Relaxed crystal structures

CaNbO3 (Pnma), relaxed in PBEsol:
{"group": "Pnma", "cell": {"a": 5.63, "b": 7.844, "c": 5.464}, "sites": [["Ca", "4c", 0.0522, 0.25, 0.491], ["Nb", "4a", 0, 0, 0], ["O", "4c", 0.4748, 0.25, 0.5834], ["O", "8d", 0.2034, 0.5438, 0.6992]]}

K4Nb3O10 (I4/mmm), relaxed in r2SCAN:
{"group": "I4/mmm", "cell": {"a": 3.999, "c": 29.847}, "sites": [["K", "4e", 0, 0, 0.293], ["K", "4e", 0, 0, 0.431], ["Nb", "2a", 0, 0, 0], ["Nb", "4e", 0, 0, 0.1399], ["O", "4c", 0, 0.5, 0], ["O", "4e", 0, 0, 0.0656], ["O", "4e", 0, 0, 0.2011], ["O", "8g", 0, 0.5, 0.1345]]}
